Relaxed structures from a DFT study of Ti on Si's site at the 90° Shockley partial in Si (Fd-3m)

They can include metastable forms and reference structures, such as a clean host or a free molecule. Learned potentials proposed many of the starting structures, and made any amorphous part.

The defect in the dipole's cell (Si575Ti, charge +2), relaxed in r2SCAN:
576
Lattice="18.8602 -18.9094 0.0129 21.0645 18.9094 -0.0214 0 0 15.3992" pbc="T T T"
Si 21.826 -15.348 0.015
Si 21.732 -12.988 0.013
Si 17.279 -12.208 0.01
Si 23.92 -12.16 0.015
Si 10.545 -9.873 0.01
Si 17.256 -9.84 0.011
Si 23.898 -9.816 0.015
Si 19.483 -9.055 0.013
Si 19.518 -6.692 0.018
Si 26.132 -6.696 0.017
Si 8.265 -5.883 0.006
Si 15.07 -5.9 0.008
Si 21.746 -5.903 0.019
Si 28.342 -5.93 0.04
Si 15.17 -3.532 0.011
Si 21.856 -3.543 0.024
Si 3.683 -2.755 0.012
Si 17.445 -2.759 0.015
Si 24.091 -2.753 0.023
Si 17.742 -0.408 0.023
Si 24.319 -0.397 0.032
Si 1.076 0.398 0.011
Si 19.981 0.398 0.013
Si 20.262 2.749 0.017
Si 26.984 2.745 0.021
Si 7.338 2.792 0.002
Si 13.746 2.893 0.022
Si 29.323 3.394 0.015
Si 22.508 3.547 0.021
Si 15.956 3.6 0.015
Si 29.355 5.803 0.009
Si 16.02 5.935 0.014
Si 22.621 5.907 0.012
Si 31.598 6.631 -0.013
Si 18.23 6.708 0.009
Si 24.864 6.682 0.015
Si 11.645 9.066 -0.004
Si 18.253 9.057 0.004
Si 24.897 9.051 0.004
Si 13.858 9.813 0.026
Si 20.461 9.85 -0.001
Si 27.133 9.829 0.009
Si 20.426 12.208 -0.011
Si 27.109 12.206 -0.004
Si 22.637 12.997 -0.011
Si 22.535 15.358 -0.019
Si 28.4 -3.585 0.066
Si 30.607 -2.86 0.142
Si 3.342 -0.396 0.071
Si 7.628 0.428 0.071
Si 26.548 0.421 0.086
Si 13.839 12.143 0.055
Si 13.352 0.611 0.27
Si 31.081 -0.59 0.566
Si 11.135 0.615 1.259
Si 33.288 -0.594 1.61
Si 11.723 -3.426 1.808
Si 10.577 2.867 1.764
Si 16.306 -16.147 1.919
Si 18.513 -15.348 1.931
Si 18.412 -12.988 1.932
Si 25.021 -12.957 1.925
Si 13.888 -12.259 1.928
Si 20.623 -12.2 1.935
Si 13.889 -9.865 1.925
Si 20.593 -9.841 1.936
Si 27.187 -9.817 1.915
Si 16.129 -9.065 1.938
Si 29.407 -9.094 1.933
Si 9.433 -9.043 1.936
Si 22.803 -9.042 1.941
Si 29.406 -6.774 1.945
Si 16.166 -6.688 1.944
Si 22.834 -6.69 1.944
Si 9.439 -6.637 1.927
Si 18.413 -5.91 1.945
Si 25.049 -5.908 1.94
Si 11.69 -5.825 1.869
Si 4.836 -3.532 1.941
Si 33.743 -2.877 1.902
Si 20.77 -2.752 1.949
Si 14.061 -2.702 1.915
Si 23.245 0.41 1.949
Si 37.681 0.4 1.864
Si 16.971 2.75 1.944
Si 4.072 2.762 1.929
Si 23.602 2.756 1.948
Si 32.719 3.379 1.908
Si 19.195 3.543 1.946
Si 6.226 3.608 1.905
Si 12.713 3.729 1.927
Si 32.712 5.795 1.908
Si 19.302 5.901 1.936
Si 25.98 5.895 1.945
Si 12.735 6.037 1.936
Si 28.251 6.625 1.95
Si 14.955 6.729 1.939
Si 21.525 6.698 1.936
Si 8.342 6.768 1.868
Si 28.27 9.027 1.931
Si 14.961 9.056 1.946
Si 21.561 9.06 1.927
Si 17.159 9.846 1.927
Si 23.785 9.848 1.927
Si 17.122 12.192 1.917
Si 23.761 12.215 1.918
Si 19.316 12.992 1.913
Si 25.985 13.01 1.92
Si 19.208 15.345 1.895
Si 21.398 16.147 1.901
Si 21.061 18.505 1.897
Si 31.604 -6.019 2.011
Si 25.139 -3.556 1.952
Si 18.521 -3.545 1.953
Si 27.351 -2.783 1.983
Si 7.062 -2.705 1.952
Si 14.532 -0.373 2.018
Si 21.003 -0.395 1.961
Si 27.577 -0.424 1.98
Si 4.475 0.414 1.992
Si 16.753 0.395 1.975
Si 30.37 2.636 2.011
Si 25.888 3.528 1.962
Si 31.582 -3.696 2.066
Si 6.787 -0.34 2.104
Si 29.794 0.326 2.282
Si 11.236 -0.342 3.467
Si 34.257 0.341 3.612
Si 36.564 -0.412 3.749
Si 9.468 3.683 3.7
Si 15.058 -13.009 3.847
Si 26.09 -9.069 3.847
Si 12.776 -9.032 3.843
Si 12.795 -6.632 3.825
Si 34.816 -3.603 3.849
Si 10.662 -2.649 3.756
Si 1.088 0.404 3.824
Si 33.98 2.704 3.802
Si 13.685 2.783 3.834
Si 36.204 3.533 3.818
Si 9.448 6.008 3.771
Si 31.607 6.635 3.843
Si 18.245 9.037 3.848
Si 27.154 9.863 3.848
Si 20.42 12.198 3.838
Si 27.152 12.255 3.84
Si 16.027 12.96 3.848
Si 22.628 12.988 3.839
Si 22.52 15.347 3.827
Si 18.11 16.151 3.817
Si 19.637 -16.144 3.856
Si 21.828 -15.344 3.864
Si 21.727 -12.99 3.861
Si 17.282 -12.213 3.855
Si 23.923 -12.194 3.86
Si 10.548 -9.87 3.857
Si 17.26 -9.846 3.858
Si 23.888 -9.849 3.862
Si 19.485 -9.06 3.861
Si 19.522 -6.698 3.865
Si 26.095 -6.74 3.863
Si 28.31 -6.037 3.865
Si 15.056 -5.872 3.867
Si 21.746 -5.903 3.868
Si 8.327 -5.802 3.86
Si 28.334 -3.729 3.883
Si 15.132 -3.494 3.878
Si 21.852 -3.546 3.872
Si 8.313 -3.387 3.851
Si 3.66 -2.764 3.855
Si 24.076 -2.754 3.873
Si 17.426 -2.746 3.881
Si 3.324 -0.404 3.858
Si 17.713 -0.394 3.948
Si 24.29 -0.398 3.872
Si 13.432 0.425 3.911
Si 19.974 0.4 3.917
Si 26.506 0.382 3.868
Si 26.983 2.711 3.901
Si 20.268 2.752 3.875
Si 7.292 2.894 3.857
Si 15.905 3.544 3.864
Si 22.514 3.55 3.873
Si 29.355 5.826 3.906
Si 15.999 5.894 3.861
Si 22.628 5.915 3.863
Si 18.212 6.684 3.858
Si 24.871 6.7 3.864
Si 11.643 6.772 3.858
Si 11.641 9.093 3.865
Si 24.912 9.073 3.853
Si 13.864 9.807 3.875
Si 20.452 9.839 3.851
Si 13.851 12.13 3.897
Si 30.474 -2.878 3.998
Si 29.321 3.427 3.96
Si 7.699 0.604 4.12
Si 29.916 -0.626 4.485
Si 9.904 0.605 5.125
Si 27.732 -0.61 5.579
Si 33.443 -0.421 5.65
Si 10.444 2.85 5.632
Si 11.713 -3.434 5.741
Si 37.694 0.399 5.675
Si 8.356 6.749 5.72
Si 19.22 15.349 5.743
Si 21.097 18.513 5.726
Si 16.293 -16.151 5.768
Si 18.505 -15.356 5.781
Si 18.407 -12.994 5.784
Si 25.019 -12.942 5.799
Si 13.939 -12.204 5.774
Si 20.618 -12.207 5.787
Si 13.915 -9.827 5.766
Si 20.586 -9.848 5.789
Si 27.195 -9.825 5.768
Si 22.795 -9.058 5.786
Si 29.403 -9.062 5.8
Si 9.433 -9.043 5.783
Si 16.151 -9.047 5.781
Si 16.184 -6.678 5.783
Si 22.821 -6.709 5.793
Si 29.404 -6.739 5.81
Si 9.438 -6.643 5.782
Si 31.615 -6.01 5.826
Si 18.429 -5.905 5.79
Si 25.032 -5.939 5.789
Si 11.684 -5.831 5.763
Si 25.099 -3.601 5.799
Si 4.819 -3.547 5.774
Si 18.541 -3.544 5.796
Si 27.307 -2.89 5.792
Si 33.715 -2.787 5.754
Si 7.031 -2.706 5.767
Si 14.021 -2.696 5.825
Si 20.792 -2.748 5.802
Si 21.075 -0.397 5.824
Si 4.309 0.408 5.813
Si 23.316 0.408 5.822
Si 16.954 2.746 5.797
Si 4.072 2.774 5.779
Si 23.605 2.76 5.802
Si 19.187 3.539 5.794
Si 25.877 3.535 5.805
Si 32.861 3.512 5.763
Si 6.233 3.63 5.801
Si 12.657 3.584 5.761
Si 12.702 5.93 5.77
Si 19.298 5.9 5.786
Si 25.976 5.903 5.793
Si 32.783 5.886 5.762
Si 14.921 6.68 5.784
Si 21.524 6.693 5.786
Si 28.23 6.676 5.799
Si 14.948 9.016 5.788
Si 21.56 9.056 5.777
Si 28.261 9.059 5.78
Si 17.152 9.813 5.771
Si 23.784 9.841 5.778
Si 17.131 12.158 5.756
Si 23.755 12.208 5.766
Si 19.316 12.989 5.76
Si 25.978 12.996 5.764
Si 21.41 16.15 5.752
Si 31.593 -3.686 5.864
Si 6.52 -0.373 5.88
Si 16.585 0.404 5.869
Si 30.637 2.687 5.859
Si 14.264 -0.335 5.959
Si 31.265 0.379 6.079
Si 9.81 -0.373 7.311
Si 34.825 -3.634 7.648
Si 10.412 -2.68 7.598
Si 36.728 -0.407 7.635
Si 26.825 0.354 7.601
Si 34.522 0.375 7.558
Si 9.463 3.675 7.591
Si 9.439 6 7.648
Si 19.631 -16.146 7.71
Si 21.825 -15.348 7.716
Si 15.068 -12.991 7.705
Si 21.733 -12.987 7.713
Si 17.291 -12.199 7.711
Si 23.921 -12.159 7.715
Si 10.553 -9.857 7.71
Si 17.263 -9.832 7.712
Si 23.899 -9.815 7.714
Si 12.788 -9.048 7.694
Si 19.49 -9.049 7.715
Si 26.109 -9.035 7.693
Si 12.818 -6.663 7.674
Si 19.528 -6.685 7.721
Si 26.134 -6.693 7.712
Si 8.264 -5.882 7.706
Si 15.074 -5.894 7.709
Si 21.757 -5.895 7.721
Si 28.347 -5.928 7.734
Si 28.404 -3.583 7.744
Si 8.187 -3.508 7.696
Si 15.173 -3.528 7.712
Si 21.874 -3.534 7.732
Si 3.683 -2.755 7.713
Si 17.449 -2.756 7.719
Si 24.115 -2.742 7.728
Si 17.75 -0.406 7.734
Si 24.491 -0.4 7.688
Si 1.072 0.398 7.717
Si 19.993 0.398 7.729
Si 27.044 2.717 7.691
Si 34.016 2.71 7.69
Si 7.336 2.792 7.702
Si 20.266 2.75 7.722
Si 13.743 2.893 7.723
Si 22.514 3.546 7.725
Si 29.349 3.459 7.719
Si 15.953 3.601 7.716
Si 36.226 3.551 7.687
Si 29.367 5.849 7.706
Si 16.019 5.937 7.714
Si 22.623 5.907 7.715
Si 11.644 6.745 7.691
Si 18.228 6.71 7.709
Si 24.866 6.682 7.719
Si 31.614 6.654 7.687
Si 11.643 9.071 7.7
Si 18.253 9.059 7.703
Si 24.898 9.051 7.707
Si 13.864 9.796 7.709
Si 27.132 9.833 7.709
Si 20.46 9.852 7.699
Si 13.852 12.12 7.719
Si 20.426 12.211 7.689
Si 27.108 12.209 7.696
Si 16.036 12.937 7.67
Si 22.637 13 7.691
Si 22.535 15.36 7.684
Si 18.119 16.138 7.666
Si 30.619 -2.868 7.821
Si 3.339 -0.396 7.774
Si 7.624 0.428 7.77
Si 13.346 0.611 7.971
Si 31.167 -0.613 8.226
Si 11.13 0.616 8.96
Si 33.341 -0.613 9.308
Si 11.722 -3.425 9.508
Si 10.575 2.867 9.465
Si 16.311 -16.145 9.631
Si 18.517 -15.345 9.637
Si 18.416 -12.985 9.636
Si 25.021 -12.954 9.626
Si 13.9 -12.245 9.629
Si 20.627 -12.195 9.637
Si 13.896 -9.855 9.626
Si 20.6 -9.834 9.637
Si 27.189 -9.813 9.615
Si 16.135 -9.058 9.639
Si 29.404 -9.081 9.641
Si 9.434 -9.039 9.638
Si 22.812 -9.033 9.641
Si 29.409 -6.755 9.648
Si 16.172 -6.682 9.645
Si 22.849 -6.679 9.646
Si 9.439 -6.635 9.627
Si 18.42 -5.904 9.645
Si 25.071 -5.895 9.64
Si 11.69 -5.824 9.569
Si 4.835 -3.532 9.643
Si 33.772 -2.9 9.587
Si 14.059 -2.702 9.615
Si 20.783 -2.747 9.65
Si 21.078 -0.396 9.647
Si 23.364 0.393 9.616
Si 37.69 0.402 9.601
Si 23.632 2.747 9.639
Si 4.072 2.764 9.631
Si 16.969 2.753 9.645
Si 32.749 3.41 9.608
Si 19.194 3.546 9.645
Si 25.922 3.493 9.639
Si 6.227 3.61 9.606
Si 12.71 3.729 9.627
Si 32.727 5.818 9.608
Si 19.3 5.904 9.636
Si 25.995 5.873 9.633
Si 12.734 6.037 9.636
Si 14.953 6.732 9.639
Si 21.524 6.7 9.636
Si 8.343 6.771 9.569
Si 28.27 9.035 9.631
Si 14.96 9.059 9.643
Si 21.56 9.062 9.628
Si 17.159 9.845 9.626
Si 23.785 9.849 9.627
Si 17.122 12.19 9.616
Si 23.76 12.216 9.619
Si 19.316 12.991 9.614
Si 25.985 13.009 9.622
Si 19.208 15.345 9.601
Si 21.398 16.148 9.606
Si 21.067 18.506 9.615
Si 31.63 -6.076 9.676
Si 31.628 -3.774 9.699
Si 18.53 -3.539 9.654
Si 25.173 -3.539 9.66
Si 27.404 -2.765 9.685
Si 7.061 -2.705 9.653
Si 14.528 -0.373 9.717
Si 27.708 -0.404 9.653
Si 4.473 0.415 9.694
Si 16.746 0.399 9.674
Si 30.413 2.698 9.689
Si 28.254 6.636 9.651
Si 6.786 -0.34 9.805
Si 30.046 0.371 9.959
Si 11.234 -0.342 11.166
Si 34.196 0.314 11.358
Si 9.469 3.684 11.4
Si 12.776 -9.032 11.544
Si 26.109 -9.043 11.549
Si 12.795 -6.632 11.525
Si 10.661 -2.649 11.456
Si 36.527 -0.417 11.467
Si 1.094 0.407 11.536
Si 33.964 2.687 11.515
Si 13.685 2.782 11.533
Si 36.191 3.525 11.523
Si 9.448 6.009 11.471
Si 31.606 6.635 11.545
Si 18.242 9.04 11.55
Si 24.915 9.065 11.547
Si 20.417 12.199 11.541
Si 27.151 12.253 11.542
Si 16.028 12.954 11.549
Si 22.626 12.988 11.541
Si 22.517 15.347 11.531
Si 18.103 16.149 11.521
Si 19.641 -16.14 11.561
Si 21.833 -15.338 11.566
Si 15.052 -13.015 11.551
Si 21.734 -12.981 11.562
Si 17.278 -12.216 11.558
Si 23.931 -12.181 11.561
Si 10.549 -9.87 11.558
Si 17.26 -9.848 11.559
Si 23.902 -9.83 11.562
Si 19.487 -9.059 11.561
Si 19.527 -6.696 11.565
Si 26.125 -6.702 11.568
Si 28.348 -5.979 11.586
Si 15.056 -5.871 11.566
Si 21.754 -5.9 11.568
Si 8.326 -5.804 11.561
Si 28.435 -3.644 11.605
Si 34.81 -3.613 11.558
Si 15.131 -3.494 11.576
Si 21.862 -3.542 11.572
Si 8.313 -3.388 11.552
Si 30.685 -2.879 11.624
Si 3.659 -2.764 11.558
Si 24.094 -2.753 11.575
Si 17.425 -2.744 11.577
Si 3.327 -0.404 11.564
Si 17.725 -0.394 11.633
Si 24.37 -0.407 11.574
Si 13.43 0.425 11.609
Si 19.995 0.398 11.588
Si 26.619 0.368 11.607
Si 27.013 2.714 11.597
Si 20.275 2.751 11.566
Si 7.293 2.894 11.557
Si 15.903 3.549 11.564
Si 22.524 3.545 11.558
Si 29.357 5.826 11.6
Si 15.997 5.901 11.564
Si 22.632 5.91 11.555
Si 18.211 6.687 11.558
Si 24.878 6.689 11.551
Si 11.643 6.773 11.558
Si 11.641 9.094 11.565
Si 13.865 9.806 11.577
Si 20.45 9.84 11.551
Si 27.155 9.86 11.551
Si 13.851 12.127 11.6
Si 29.338 3.43 11.659
Si 7.701 0.604 11.82
Ti 29.174 -0.936 11.88
Si 9.905 0.606 12.825
Si 33.226 -0.455 13.347
Si 10.446 2.85 13.332
Si 11.713 -3.436 13.44
Si 37.675 0.392 13.38
Si 8.357 6.751 13.42
Si 19.208 15.349 13.449
Si 21.085 18.512 13.428
Si 16.285 -16.156 13.471
Si 18.499 -15.357 13.482
Si 18.406 -12.995 13.485
Si 25.02 -12.94 13.499
Si 13.914 -12.23 13.475
Si 20.619 -12.205 13.488
Si 13.903 -9.846 13.466
Si 20.59 -9.844 13.489
Si 27.195 -9.824 13.469
Si 16.14 -9.058 13.481
Si 29.401 -9.061 13.498
Si 9.431 -9.048 13.484
Si 22.801 -9.048 13.486
Si 16.178 -6.687 13.481
Si 22.831 -6.696 13.494
Si 29.41 -6.736 13.523
Si 9.437 -6.647 13.482
Si 31.62 -6.021 13.542
Si 18.423 -5.91 13.487
Si 25.048 -5.919 13.493
Si 11.683 -5.833 13.462
Si 25.135 -3.576 13.494
Si 4.82 -3.549 13.474
Si 18.535 -3.549 13.49
Si 20.785 -2.751 13.495
Si 27.345 -2.803 13.528
Si 33.705 -2.787 13.458
Si 7.032 -2.707 13.467
Si 14.02 -2.697 13.523
Si 21.067 -0.399 13.5
Si 4.316 0.409 13.514
Si 23.304 0.41 13.491
Si 30.578 2.557 13.541
Si 16.956 2.747 13.492
Si 4.075 2.776 13.479
Si 23.601 2.761 13.493
Si 19.19 3.538 13.486
Si 25.872 3.534 13.495
Si 32.799 3.452 13.465
Si 6.236 3.632 13.5
Si 12.659 3.583 13.46
Si 32.754 5.841 13.463
Si 12.704 5.929 13.468
Si 19.299 5.899 13.483
Si 25.975 5.901 13.486
Si 14.92 6.688 13.488
Si 21.526 6.69 13.48
Si 28.232 6.661 13.502
Si 14.944 9.027 13.499
Si 28.261 9.048 13.483
Si 21.56 9.053 13.474
Si 17.15 9.816 13.475
Si 23.786 9.837 13.473
Si 17.124 12.16 13.465
Si 23.756 12.204 13.463
Si 19.31 12.989 13.463
Si 25.978 12.994 13.465
Si 21.402 16.149 13.454
Si 31.593 -3.707 13.585
Si 27.603 -0.462 13.648
Si 6.525 -0.373 13.58
Si 30.889 0.146 13.649
Si 16.59 0.404 13.556
Si 14.267 -0.336 13.653
Si 9.813 -0.373 15.011
Si 34.424 0.347 15.208
Si 10.413 -2.681 15.297
Si 36.66 -0.411 15.316
Si 9.465 3.676 15.29
Si 9.44 5.999 15.347
Si 19.632 -16.147 15.407
Si 15.055 -13.005 15.403
Si 12.78 -9.059 15.393
Si 26.107 -9.036 15.394
Si 12.814 -6.671 15.373
Si 34.801 -3.627 15.363
Si 8.188 -3.509 15.395
Si 33.984 2.687 15.382
Si 36.199 3.537 15.384
Si 11.646 6.742 15.387
Si 16.026 12.945 15.379
Si 18.099 16.139 15.368
